Relaxed structures: amorphous Si57Mg26B17 oxide

A learned potential made each cell by melting and quenching, and DFT then relaxed it at 0 K.

A cell of the glass, with its volume free (B6Mg10O61Si21), relaxed in r2SCAN+rVV10:
98
Lattice="10.8271 0 0 0 10.8271 0 0 0 10.8271" pbc="T T T"
Mg 8.523 0.982 0.031
O 1.211 4.07 0.064
O 8.613 9.749 0.195
B 6.027 8.562 0.269
O 4.76 8.095 0.364
Si 2.612 3.587 0.576
Mg 4.608 6.105 0.604
O 2.36 9.112 0.695
O 4.205 0.583 1.05
B 7.614 4.616 1.065
O 9.903 1.73 1.176
O 6.53 5.504 1.154
B 1.141 9.466 1.17
O 0.681 10.767 1.184
O 6.493 9.076 1.45
O 3.312 4.796 1.539
O 2.588 2.331 1.65
O 0.309 8.466 1.688
Si 7.889 9.883 1.67
B 0.049 1.01 1.766
B 3.228 1.131 1.805
O 7.667 0.612 1.899
Mg 4.078 9.55 1.916
O 7.766 4.04 2.298
Mg 8.589 2.215 2.649
O 8.787 9.182 2.797
O 2.772 0.364 2.899
Si 6.352 5.159 2.869
O 4.887 6.17 2.877
Si 3.971 4.814 3.045
Si 10.167 8.343 2.959
O 0.327 1.346 3.098
O 5.321 3.873 3.175
O 9.725 6.811 3.263
O 4.736 9.541 3.705
Si 1.691 1.04 3.931
O 7.28 6.035 3.85
O 2.856 4.69 4.189
O 0.071 8.891 4.268
O 2.386 2.383 4.509
Si 8.705 6.409 4.465
O 8.514 2.102 4.573
B 2.037 3.689 4.659
O 6.327 0.575 4.888
Si 5.318 10.093 5.036
O 1.323 0.079 5.163
O 0.876 3.992 5.271
O 9.397 5.148 5.254
Si 7.807 0.92 5.385
O 8.558 7.625 5.521
Si 0.832 9.432 5.556
O 8.528 10.296 5.625
O 6.236 8.927 5.827
O 2.089 8.453 5.881
O 6.604 4.326 5.983
Mg 8.341 3.571 6.07
Si 10.77 4.916 6.201
Si 7.84 8.911 6.158
O 4.318 10.592 6.21
O 0.627 6.352 6.472
O 7.953 1.65 6.917
Si 1.879 7.261 6.941
O 10.714 9.24 6.899
O 3.284 6.54 7.137
O 10.145 4.102 7.421
Si 6.113 4.851 7.39
O 10.501 1.031 7.482
O 2.223 -0.001 7.579
O 6.114 6.384 7.742
Si 3.842 10.646 7.749
O 7.714 8.859 7.774
O 4.587 4.314 7.857
Mg 5.767 8.183 7.941
Si 9.025 1.237 8.061
O 2.141 4.46 8.226
Si 3.432 5.411 8.329
Si 1.01 0.669 8.395
O 7.121 4.036 8.436
Mg 3.257 2.776 8.524
O 1.436 7.874 8.462
Si 0.119 8.876 8.484
O 4.184 9.238 8.496
O 4.372 1.108 8.579
O 8.455 0.022 8.967
O 1.479 2.007 9.068
Mg 0.515 3.754 9.109
O 9.091 2.429 9.209
O 9.635 8.288 9.201
O 0.489 10.231 9.304
Si 8.257 9.205 9.395
Si 7.738 3.3 9.672
O 3.669 6.239 9.698
Mg 3.152 8.225 9.903
O 6.734 8.581 9.893
Mg 4.985 1.633 10.417
O 6.879 2.153 10.404
O 3.816 3.218 10.37
O 8.313 4.355 10.77

A cell of the glass, with its volume free (B6Mg9O60Si21), relaxed in r2SCAN+rVV10:
96
Lattice="10.8085 0 0 0 10.8085 0 0 0 10.8085" pbc="T T T"
O 4.673 2.001 0.078
Si 6.276 2.1 0.107
O 10.542 3.458 0.369
O 2.956 10.79 0.469
O 9.855 7.379 0.663
B 5.612 6.234 0.825
Si 3.84 9.458 0.772
O 1.705 7.027 0.879
Si 1.18 3.08 1.048
O 4.377 5.767 1.15
O 5.21 10.001 1.424
O 6.811 2.162 1.631
O 1.89 4.381 1.562
O 6.526 6.854 1.691
Mg 7.132 9.683 1.675
B 9.934 8.245 1.832
O 0.91 1.98 2.248
O 3.082 8.811 2.207
O 8.927 8.999 2.161
Si 1.85 7.74 2.363
Mg 3.48 4.631 2.507
O 0.334 8.293 2.551
O 7.821 0.179 3.096
Si 7.005 1.536 3.138
Si 6.704 7.186 3.297
Mg 4.736 9.902 3.306
O 3.891 3.02 3.407
O 6.274 8.741 3.532
O 2.194 6.722 3.649
O 5.543 0.975 3.672
O 8.22 7.158 3.707
Si 0.505 1.848 3.794
O 9.766 2.105 4.021
O 5.751 6.165 4.147
Mg 8.306 9.258 4.088
O 3.326 0.307 4.156
Si 4.23 1.751 4.248
O 7.386 2.708 4.189
O 0.772 0.351 4.421
O 9.262 4.697 4.504
O 1.347 2.89 4.734
Si 8.835 3.221 4.748
O 2.116 8.887 4.817
Si 2.09 10.477 5.033
Si 1.726 7.345 5.144
Mg 9.165 6.471 5.177
O 0.22 7.056 5.561
Si 5.889 5.786 5.721
O 4.347 1.948 5.856
O 5.644 4.216 5.874
O 8.575 8.621 5.94
Si 1.675 3.413 6.216
O 3.077 4.193 6.207
O 7.351 6.148 6.323
O 9.016 2.979 6.412
Si 4.475 3.376 6.63
O 4.782 6.62 6.557
O 2.426 6.888 6.603
O 2.391 10.647 6.596
O 0.535 4.426 6.809
O 1.645 2.22 7.277
Si 9.832 3.997 7.347
B 3.616 6.501 7.279
O 9.342 5.58 7.402
Mg 0.494 6.463 7.475
Si 8.528 8.72 7.513
B 7.944 6.021 7.65
Si 2.078 0.791 7.859
O 10.075 8.88 8.107
O 7.653 9.956 8.122
O 4.654 3.338 8.179
O 8.006 7.324 8.329
O 7.244 4.98 8.438
O 0.799 0.205 8.619
O 3.629 6.074 8.555
O 9.979 3.4 8.844
O 3.318 0.9 8.866
Mg 5.243 4.915 9.023
Si 10.647 9.922 9.249
O 0.687 6.454 9.385
B 7.565 4.407 9.661
Si 7.81 10.388 9.69
O 9.403 10.708 9.915
O 6.983 0.905 10.092
O 6.65 3.51 10.149
B 9.82 3.86 10.137
O 8.719 4.722 10.337
O 0.657 8.991 10.291
Si 3.267 1.323 10.438
O 6.093 6.156 10.362
Mg 3.228 6.597 10.416
Mg 7.784 7.252 10.482
O 3.885 8.367 10.463
Si 0.474 7.402 10.621
O 7.42 9.146 10.62
O 2.05 2.341 10.688

A cell of the glass, with its volume free (B8Mg10O64Si21), relaxed in r2SCAN+rVV10:
103
Lattice="10.8328 0 0 0 10.8328 0 0 0 10.8328" pbc="T T T"
O 0.702 2.135 0.147
O 0.301 4.673 0.234
O 4.767 1.739 0.535
B 6.551 4.533 0.471
O 7.522 5.502 0.647
O 5.047 7.603 0.589
Si 10.308 1.455 0.948
Si 6.302 1.921 0.885
Mg 3.869 3.49 0.866
O 0.247 8.533 0.948
B 9.813 7.83 1.09
Mg 3.485 0.305 1.203
O 6.793 3.444 1.304
O 7.914 10.21 1.366
O 9.208 2.346 1.592
O 2.767 8.154 1.622
Si 0.544 4.888 1.819
Si 4.172 7.422 1.924
O 0.13 0.464 2.102
Si 1.254 7.97 2.121
O 1.043 6.37 2.201
O 6.626 1.157 2.286
O 2.697 1.707 2.31
O 1.777 3.888 2.3
O 3.979 5.857 2.333
O 9.345 7.632 2.29
B 7.51 0.121 2.458
B 1.769 2.547 2.692
Mg 8.332 3.748 2.68
O 4.586 3.418 2.852
O 10.174 4.61 2.863
O 4.394 10.495 2.902
O 4.901 8.155 3.144
B 0.235 0.887 3.395
O 1.065 8.688 3.538
O 0.728 2.206 3.6
Si 4.361 4.817 3.57
Mg 9.438 6.359 3.646
B 4.891 9.466 3.609
Mg 4.295 1.534 3.721
O 7.756 5.446 3.794
O 7.895 10.809 3.769
O 10.729 0.086 4.427
O 8.21 2.663 4.423
B 6.738 6.073 4.417
O 5.495 5.495 4.472
Mg 0.462 4.111 4.664
O 3.176 4.621 4.705
Si 7.38 1.171 4.788
Si 0.458 9.438 4.844
O 5.472 9.588 4.863
O 5.843 1.485 4.997
O 6.892 7.31 5.044
O 10.683 5.915 5.138
O 3.075 1.324 5.257
O 10.196 8.449 5.525
Si 5.979 8.385 5.85
O 1.687 9.805 5.827
Si 8.709 2.712 6.028
O 10.318 2.903 6.103
O 8.201 1.175 6.241
Si 2.353 0.389 6.341
Si 3.212 4.293 6.309
Si 10.288 6.974 6.294
O 1.673 3.739 6.371
O 4.606 7.762 6.47
Mg 4.835 1.437 6.744
O 8.841 6.499 6.844
O 8.165 3.87 6.945
O 4.283 3.387 7.082
O 6.799 9.057 7.081
O 1.16 1.215 7.161
Si 0.708 2.737 7.213
O 3.172 5.674 7.168
O 3.483 0.085 7.426
O 0.6 7.104 7.421
Si 7.922 5.364 7.589
O 6.361 5.545 7.596
Si 3.708 7.113 7.605
O 6.037 0.655 8.034
B 1.143 8.184 8.093
O 2.586 8.163 8.137
Si 6.503 10.039 8.357
Mg 4.97 4.646 8.602
O 0.43 3.337 8.677
O 0.526 9.163 8.688
O 4.477 6.735 9.014
Mg 3.311 9.94 9.017
O 8.574 5.343 9.103
O 5.25 9.215 9.248
O 7.769 9.922 9.417
O 6.991 7.349 9.704
Si 5.459 7.705 9.885
Si 1.101 3.51 10.176
O 2.663 3.776 10.186
Si 8.156 6.383 10.26
Mg 0.659 9.941 10.39
O 5.459 4.508 10.527
O 7.302 1.362 10.579
O 2.489 10.381 10.638
O 9.778 0.306 10.666
O 9.357 7.34 10.728
Si 8.154 10.828 10.675

A cell of the glass, with its volume free (B6Mg10O63Si22), relaxed in r2SCAN+rVV10:
101
Lattice="11.1403 0 0 0 11.1403 0 0 0 11.1403" pbc="T T T"
Si 4.574 8.712 0.005
O 4.169 1.558 0.262
O 10.881 9.286 0.471
O 8.299 2.182 0.729
O 1.761 6.84 0.659
O 4.391 7.309 0.781
Mg 10.117 7.496 1.006
O 4.737 9.9 1.063
O 2.072 0.197 1.364
O 3.549 4.92 1.364
Si 3.17 6.477 1.405
Si 2.389 3.779 1.474
Mg 8.282 10.275 1.541
Si 3.299 1.146 1.596
Si 10.691 4.433 1.631
Mg 0.384 10.609 1.825
O 9.962 5.8 1.857
O 9.712 0.412 2.028
Si 9.087 1.9 2.124
O 8.84 8.505 2.077
O 1.114 4.502 2.153
O 2.881 2.548 2.324
O 10.126 3.097 2.372
Si 5.02 10.325 2.582
O 4.388 0.663 2.742
O 6.657 10.397 2.755
O 2.99 6.857 3.011
O 7.956 1.922 3.297
O 7.284 4.221 3.336
O 7.222 6.91 3.353
Si 8.387 8.019 3.546
O 0.849 9.639 3.498
O 4.328 9.412 3.671
B 7.18 2.926 3.787
Mg 2.623 8.71 4.031
O 5.125 5.582 4.11
Si 6.773 5.566 4.132
B 6.902 10.235 4.226
Si 3.631 6.064 4.336
O 7.922 9.337 4.392
O 9.563 7.42 4.519
O 6.22 2.647 4.731
O 2.662 4.905 4.894
Si 0.795 10.227 5.014
O 6.124 10.816 5.094
Mg 4.199 10.952 5.24
O 0.396 0.604 5.377
O 3.443 7.314 5.395
O 2.365 10.131 5.503
O 7.366 5.542 5.623
O 0.014 9.068 5.917
Mg 10.81 2.314 6.011
O 0.279 4.237 5.997
Si 9.976 7.954 6.001
B 6.156 2.62 6.071
O 9.08 3.038 6.166
Si 1.779 4.673 6.268
O 3.596 1.312 6.406
Mg 9.342 5.01 6.353
O 5.142 3.433 6.651
O 8.715 8.616 6.78
O 7.056 2.106 6.947
O 10.343 6.666 6.912
Mg 1.796 0.611 6.994
Si 3.403 6.976 7.039
B 8.067 3.094 7.073
O 1.952 6.106 7.149
O 2.539 3.567 7.174
Mg 6.255 5.156 7.223
Si 3.849 2.63 7.279
O 4.68 6.182 7.468
O 9.53 11.013 7.616
O 0.203 1.738 7.839
O 7.906 4.232 7.802
O 3.095 8.357 7.766
Si 8.74 9.656 7.981
Mg 0.395 6.798 8.43
O 7.209 9.968 8.36
O 2.445 10.866 8.519
Si 10.261 0.909 8.66
O 4.106 2.357 8.852
Si 2.497 9.364 8.89
O 0.934 8.778 9.116
O 9.486 9.011 9.304
O 9.004 1.714 9.365
O 5.183 11.132 9.532
Si 6.473 10.204 9.748
O 10.937 11.137 9.83
O 1.416 5.324 9.913
Si 4.899 1.539 9.98
Si 10.875 9.523 10.028
O 6.416 2.169 10.075
O 3.283 8.948 10.247
O 6.003 8.77 10.349
O 10.936 6.899 10.41
Si 7.846 1.558 10.478
B 0.998 4.16 10.615
B 0.975 6.392 10.757
O 7.541 11.019 10.791
O 1.976 3.336 11.087
O 10.875 4.097 11.13
